Relaxed structures: I4/mcm AgAuF4(100) on Pm-3m SrTiO3(100)

1 cell of AgAuF4(100) on 4 of SrTiO3(100), with [010] along [011]; the film is strained by +2.2% and −1.9% in the plane and +0.4% along its normal. The learned potential PET-MAD placed the film on the substrate, for up to three pairs of terminations. DFT then relaxed up to 6 Å on each side of the interface, with the rest of the substrate held and the rest of the film rigid, and the same atoms of each slab alone.

The interface (16 Ag, 16 Au, 64 F, 60 O, 20 Sr and 20 Ti atoms), relaxed in r2SCAN+rVV10:
196
Lattice="3.902 3.902 0 -7.804 7.804 0 0 0 56" pbc="T T F"
O 0.046 1.979 7.439
O -1.913 3.936 7.433
O 1.989 3.936 7.433
O -3.856 5.881 7.439
O 0.046 5.881 7.439
O -5.815 7.838 7.433
O -1.913 7.838 7.433
O -3.856 9.783 7.439
Ti 1.89 1.905 7.526
Ti -2.012 5.807 7.526
Ti 1.89 5.807 7.526
Ti -2.012 9.709 7.526
Sr -0.035 3.886 9.267
Sr 3.867 3.886 9.267
Sr -3.937 7.788 9.267
Sr -0.035 7.788 9.267
O -1.932 1.957 9.367
O -5.834 5.859 9.367
O -1.932 5.859 9.367
O -5.834 9.761 9.367
Ti 1.908 1.948 11.335
O 0.022 1.952 11.317
O -1.923 3.902 11.318
O 1.979 3.902 11.318
Ti -1.994 5.85 11.335
Ti 1.908 5.85 11.335
O -3.88 5.854 11.317
O 0.022 5.854 11.317
O -5.825 7.804 11.318
O -1.923 7.804 11.318
O -3.88 9.755 11.317
Ti -1.994 9.752 11.335
Sr 0 0 13.257
O -1.951 1.951 13.257
O 1.951 1.951 13.257
Sr -3.902 3.902 13.257
Sr 0 3.902 13.257
O -5.853 5.853 13.257
O -1.951 5.853 13.257
Sr -3.902 7.804 13.257
Ti -1.951 1.951 15.208
O 0 1.951 15.208
Ti 1.951 1.951 15.208
O -1.951 3.902 15.208
O 1.951 3.902 15.208
Ti -5.853 5.853 15.208
O -3.902 5.853 15.208
Ti -1.951 5.853 15.208
O 0 5.853 15.208
O -5.853 7.804 15.208
O -1.951 7.804 15.208
O -3.902 9.755 15.208
Sr 0 0 17.159
O -1.951 1.951 17.159
O 1.951 1.951 17.159
Sr -3.902 3.902 17.159
Sr 0 3.902 17.159
O -5.853 5.853 17.159
O -1.951 5.853 17.159
Sr -3.902 7.804 17.159
Ti -1.951 1.951 19.11
O 0 1.951 19.11
Ti 1.951 1.951 19.11
O -1.951 3.902 19.11
O 1.951 3.902 19.11
Ti -5.853 5.853 19.11
O -3.902 5.853 19.11
Ti -1.951 5.853 19.11
O 0 5.853 19.11
O -5.853 7.804 19.11
O -1.951 7.804 19.11
O -3.902 9.755 19.11
Sr 0 0 21.038
O -1.94 1.956 21.037
Sr -3.902 3.902 21.027
Sr -0.013 3.897 21.033
Sr -3.89 7.81 21.033
O -1.961 9.749 21.037
O 1.951 1.951 21.057
O -1.951 5.853 21.055
O 1.855 3.868 22.942
O -3.87 5.767 22.94
O -0.031 5.938 22.94
O -5.755 7.839 22.942
Ti 1.95 1.952 23.029
Ti -1.952 5.854 23.036
O -0.012 1.86 23.068
O -1.873 3.887 23.068
Ti 1.913 5.817 23.063
Ti -5.817 5.891 23.064
O -2.028 7.819 23.069
O -3.889 9.847 23.069
Sr -0.001 0.001 24.847
Sr -0.044 3.832 24.843
Sr -3.903 3.903 24.815
Sr -3.858 7.876 24.843
O 1.756 5.653 24.894
O -5.656 6.052 24.894
O 1.951 1.951 25.017
O -1.95 5.852 25.01
F -0.223 1.756 26.751
F -2.211 3.681 26.754
F -1.696 8.024 26.752
F -3.678 9.956 26.752
Ag -1.951 5.853 27.323
Ag -5.852 9.753 27.353
Au 1.904 5.816 27.625
Au -5.805 5.89 27.625
F 2.221 4.083 28.517
F -4.066 5.615 28.517
F 0.165 6.086 28.518
F -6.117 7.623 28.52
F 0.307 2.232 29.412
F -1.669 4.176 29.404
F -2.231 7.525 29.402
F -4.205 9.471 29.414
Ag -3.9 3.901 30.356
Au -0.007 3.893 30.385
Ag -7.801 7.803 30.38
Au -3.891 7.809 30.386
F 1.66 3.617 31.367
F -0.324 5.552 31.365
F -3.573 6.15 31.365
F -5.556 8.087 31.37
F -0.276 1.699 32.212
F -2.248 3.566 32.164
F -1.65 8.139 32.16
F -3.621 10.003 32.211
Au 1.953 5.85 33.202
Ag -1.946 5.853 33.211
Ag -5.849 9.756 33.197
Au -1.952 9.753 33.206
F 2.256 4.236 34.247
F -4.176 5.605 34.191
F 0.284 6.1 34.196
F -6.148 7.466 34.251
F 0.301 2.286 34.983
F -1.67 4.15 35.035
F -2.227 7.552 35.036
F -4.199 9.419 34.988
Ag -3.898 3.903 36.02
Au -0.001 3.9 36.03
Ag -7.799 7.804 36.035
Au -3.9 7.801 36.026
F 1.677 3.654 37.015
F -5.569 8.051 37.02
F -0.295 5.516 37.074
F -3.597 6.187 37.07
F -2.248 3.566 37.812
F -1.65 8.139 37.807
F -0.276 1.699 37.859
F -3.621 10.003 37.858
Au 1.953 5.85 38.849
Ag -5.849 9.756 38.844
Ag -1.946 5.853 38.858
Au -1.952 9.753 38.854
F -4.176 5.605 39.838
F 0.284 6.1 39.843
F 2.256 4.236 39.894
F -6.148 7.466 39.898
F 0.301 2.286 40.63
F -4.199 9.419 40.635
F -1.67 4.15 40.682
F -2.227 7.552 40.683
Ag -3.898 3.903 41.668
Au -0.001 3.9 41.677
Ag -7.799 7.804 41.682
Au -3.9 7.801 41.673
F 1.677 3.654 42.662
F -0.295 5.516 42.722
F -3.597 6.187 42.718
F -5.569 8.051 42.667
F -0.254 1.686 43.55
F -2.246 3.643 43.56
F -1.644 8.064 43.557
F -3.636 10.015 43.552
Au -1.917 1.984 44.528
Au -1.975 9.72 44.53
Ag -1.945 5.851 44.603
Ag -5.849 9.753 44.583
F 2.308 4.218 45.489
F -4.215 5.517 45.504
F 0.325 6.182 45.507
F -6.194 7.483 45.495
F 0.351 2.298 46.545
F -2.297 7.467 46.543
F -4.242 9.398 46.543
F -1.599 4.227 46.553
Ag -7.798 7.799 47.349
Ag 0.001 7.8 47.355
Au 0.123 4.013 47.456
Au -4.013 7.684 47.456
F 1.825 3.786 48.346
F -0.119 5.711 48.352
F -3.756 5.99 48.354
F -5.71 7.924 48.353

The strained slab of I4/mcm AgAuF4(100) alone (16 Ag, 16 Au and 64 F atoms), relaxed in r2SCAN+rVV10:
96
Lattice="3.902 3.902 0 -7.804 7.804 0 0 0 35.84" pbc="T T F"
F -0.108 1.859 7.06
F -2.043 3.78 7.057
F -1.846 7.921 7.056
F -3.78 9.842 7.06
Au -1.816 2.075 7.943
Au -2.073 9.625 7.944
Ag -1.945 5.85 8.071
Ag -5.846 9.752 8.077
F 2.311 4.255 8.847
F -4.25 5.507 8.844
F 0.36 6.191 8.841
F -6.201 7.444 8.849
F 0.35 2.262 9.896
F -1.633 4.227 9.885
F -2.258 7.472 9.884
F -4.241 9.437 9.896
Ag -3.897 3.9 10.776
Ag -7.798 7.801 10.793
Au 0.034 3.932 10.855
Au -3.924 7.769 10.856
F 1.705 3.635 11.821
F -0.298 5.596 11.818
F -3.592 6.106 11.821
F -5.594 8.067 11.823
F -2.245 3.566 12.644
F -1.647 8.139 12.639
F -0.273 1.698 12.692
F -3.618 10.003 12.691
Au -1.947 1.947 13.682
Au -5.851 5.851 13.686
Ag -1.943 5.853 13.691
Ag -5.846 9.756 13.676
F 2.259 4.236 14.726
F -4.174 5.605 14.671
F 0.287 6.1 14.676
F -6.146 7.466 14.73
F 0.304 2.286 15.463
F -1.667 4.15 15.514
F -2.224 7.551 15.515
F -4.196 9.418 15.468
Ag -3.895 3.903 16.5
Au 0.002 3.9 16.51
Ag -7.796 7.804 16.514
Au -3.898 7.8 16.505
F 1.679 3.654 17.494
F -5.566 8.051 17.5
F -0.293 5.515 17.554
F -3.594 6.187 17.55
F -0.273 1.698 18.339
F -2.245 3.566 18.291
F -1.647 8.139 18.287
F -3.618 10.003 18.338
Au -1.947 1.947 19.329
Au -5.851 5.851 19.333
Ag -1.943 5.853 19.338
Ag -5.846 9.756 19.324
F -4.174 5.605 20.318
F 0.287 6.1 20.323
F 2.259 4.236 20.374
F -6.146 7.466 20.378
F 0.304 2.286 21.11
F -4.196 9.418 21.115
F -1.667 4.15 21.162
F -2.224 7.551 21.163
Ag -3.895 3.903 22.147
Au 0.002 3.9 22.157
Ag -7.796 7.804 22.162
Au -3.898 7.8 22.153
F 1.679 3.654 23.142
F -5.566 8.051 23.147
F -0.293 5.515 23.201
F -3.594 6.187 23.197
F -0.252 1.686 24.03
F -2.243 3.643 24.04
F -1.641 8.064 24.037
F -3.634 10.015 24.032
Au -1.914 1.984 25.008
Au -1.973 9.72 25.01
Ag -1.942 5.851 25.082
Ag -5.846 9.753 25.063
F 2.31 4.218 25.969
F -4.212 5.517 25.984
F 0.328 6.182 25.987
F -6.192 7.483 25.974
F 0.353 2.297 27.024
F -1.596 4.227 27.032
F -2.295 7.466 27.022
F -4.239 9.398 27.023
Ag -7.796 7.799 27.829
Ag 0.003 7.8 27.834
Au 0.125 4.013 27.936
Au -4.011 7.684 27.936
F 1.828 3.785 28.826
F -0.117 5.711 28.832
F -3.753 5.99 28.834
F -5.708 7.924 28.832

The interface (16 Ag, 16 Au, 64 F, 60 O, 20 Sr and 20 Ti atoms), relaxed in r2SCAN+rVV10:
196
Lattice="3.902 3.902 0 -7.804 7.804 0 0 0 56" pbc="T T F"
O 1.948 1.948 7.448
O -1.954 5.85 7.448
O 1.948 5.85 7.448
O -1.954 9.752 7.448
Sr -3.898 3.904 7.657
Sr 0.004 3.904 7.657
Sr -7.8 7.806 7.657
Sr -3.898 7.806 7.657
Ti -1.95 1.952 9.348
Ti 1.952 1.952 9.348
Ti -5.852 5.854 9.348
Ti -1.95 5.854 9.348
O -0.001 1.949 9.394
O -1.952 3.9 9.393
O 1.95 3.9 9.393
O -3.903 5.851 9.394
O -0.001 5.851 9.394
O -5.854 7.802 9.393
O -1.952 7.802 9.393
O -3.903 9.753 9.394
Sr 0.002 0.001 11.402
O 1.95 1.949 11.36
Sr -3.9 3.903 11.402
Sr 0.002 3.903 11.402
O -1.952 5.851 11.36
O 1.95 5.851 11.36
Sr -3.9 7.805 11.402
O -1.952 9.753 11.36
Ti -1.951 1.951 13.294
O 0 1.951 13.294
Ti 1.951 1.951 13.294
O -1.951 3.902 13.294
O 1.951 3.902 13.294
Ti -5.853 5.853 13.294
O -3.902 5.853 13.294
Ti -1.951 5.853 13.294
O 0 5.853 13.294
O -5.853 7.804 13.294
O -1.951 7.804 13.294
O -3.902 9.755 13.294
Sr 0 0 15.245
O -1.951 1.951 15.245
O 1.951 1.951 15.245
Sr -3.902 3.902 15.245
Sr 0 3.902 15.245
O -5.853 5.853 15.245
O -1.951 5.853 15.245
Sr -3.902 7.804 15.245
Ti -1.951 1.951 17.197
O 0 1.951 17.197
Ti 1.951 1.951 17.197
O -1.951 3.902 17.197
O 1.951 3.902 17.197
Ti -5.853 5.853 17.197
O -3.902 5.853 17.197
Ti -1.951 5.853 17.197
O 0 5.853 17.197
O -5.853 7.804 17.197
O -1.951 7.804 17.197
O -3.902 9.755 17.197
Sr 0 0 19.148
O -1.951 1.951 19.148
O 1.951 1.951 19.148
Sr -3.902 3.902 19.148
Sr 0 3.902 19.148
O -5.853 5.853 19.148
O -1.951 5.853 19.148
Sr -3.902 7.804 19.148
Ti -1.93 1.929 21.089
O -0.003 1.904 21.091
O -1.905 3.916 21.057
O 1.885 3.915 21.124
Ti -5.83 5.83 21.088
O -3.916 5.8 21.124
Ti -1.924 5.824 21.081
O 0.001 5.917 21.08
O -5.801 7.801 21.083
O -2.021 7.806 21.089
Ti -5.823 9.731 21.081
O -3.917 9.825 21.059
O -1.937 2.059 23.048
O -1.908 5.839 23.036
O -5.841 9.707 23.037
O -2.058 9.739 23.049
Sr 0.01 3.859 23.088
Sr -7.754 7.78 23.083
Sr -3.862 7.793 23.082
Sr 0.024 7.755 23.088
O 1.922 3.926 24.711
O -3.928 5.901 24.713
Ti -1.909 5.744 24.917
Ti 2.017 5.742 24.932
Ti -5.742 5.788 24.932
Ti -5.744 9.711 24.917
O -2.035 3.905 25.036
O -0.066 5.871 24.95
O -5.9 7.867 24.957
O -3.908 9.81 25.033
O -0.051 1.958 25.075
O -1.936 7.852 25.075
F 2.132 2.562 26.912
F -2.559 5.681 26.91
Ag 0.1 7.415 26.906
Ag -7.409 7.702 26.914
F 1.44 5.285 27.002
F -5.284 6.366 27.005
Au 0.578 3.566 27.575
Au -3.567 7.231 27.575
F -0.007 1.839 28.208
F -1.84 7.819 28.204
F -1.013 4.334 28.35
F -4.343 8.812 28.36
F 0.54 6.147 29.393
F -6.169 7.255 29.404
F 2.378 3.952 29.464
F -3.955 5.436 29.456
Ag -1.678 5.679 30.235
Au -1.736 1.784 30.35
Ag -5.678 9.477 30.253
Au -1.781 9.533 30.354
F -0.066 1.415 31.302
F -1.963 3.471 31.29
F -1.376 7.873 31.306
F -3.473 9.73 31.296
F -0.048 5.271 32.105
F -3.352 5.943 32.1
F 1.924 3.404 32.153
F -5.323 7.807 32.152
Au 0.25 3.653 33.143
Ag -7.551 7.56 33.138
Au -3.654 7.556 33.147
Ag -3.648 3.657 33.152
F -1.418 3.904 34.137
F -1.977 7.311 34.132
F 0.554 2.04 34.188
F -3.949 9.172 34.192
F 2.501 3.992 34.924
F -5.901 7.222 34.929
F -3.929 5.355 34.977
F 0.53 5.856 34.976
Au -1.703 1.704 35.971
Au -5.603 5.604 35.967
Ag -1.698 5.609 35.961
Ag -5.599 9.51 35.976
F -0.026 1.458 36.956
F -1.998 3.319 37.015
F -1.397 7.893 37.011
F -3.369 9.757 36.961
F -3.352 5.943 37.748
F 1.924 3.404 37.8
F -0.048 5.271 37.753
F -5.323 7.807 37.799
Ag -3.648 3.657 38.799
Au 0.25 3.653 38.79
Ag -7.551 7.56 38.785
Au -3.654 7.556 38.795
F 0.554 2.04 39.835
F -1.418 3.904 39.784
F -1.977 7.311 39.779
F -3.949 9.172 39.839
F 2.501 3.992 40.572
F -3.929 5.355 40.624
F 0.53 5.856 40.623
F -5.901 7.222 40.576
Au -1.703 1.704 41.618
Au -5.603 5.604 41.614
Ag -1.698 5.609 41.609
Ag -5.599 9.51 41.623
F -0.026 1.458 42.603
F -3.369 9.757 42.608
F -1.998 3.319 42.663
F -1.397 7.893 42.659
F 1.945 3.392 43.492
F -0.046 5.349 43.502
F -3.347 5.868 43.498
F -5.339 7.819 43.493
Ag -3.647 3.655 44.544
Au 0.283 3.69 44.469
Au -3.678 7.523 44.471
Ag -7.551 7.557 44.524
F 0.605 2.022 45.43
F -1.377 3.986 45.448
F -2.015 7.223 45.445
F -3.995 9.188 45.436
F 2.55 4.003 46.486
F -4 5.27 46.484
F 0.601 5.933 46.494
F -5.944 7.202 46.484
Ag -1.702 5.604 47.296
Ag -5.599 9.505 47.29
Au -1.58 1.817 47.397
Au -1.814 9.389 47.397
F 0.123 1.589 48.287
F -1.822 3.514 48.293
F -1.556 7.696 48.295
F -3.511 9.63 48.294
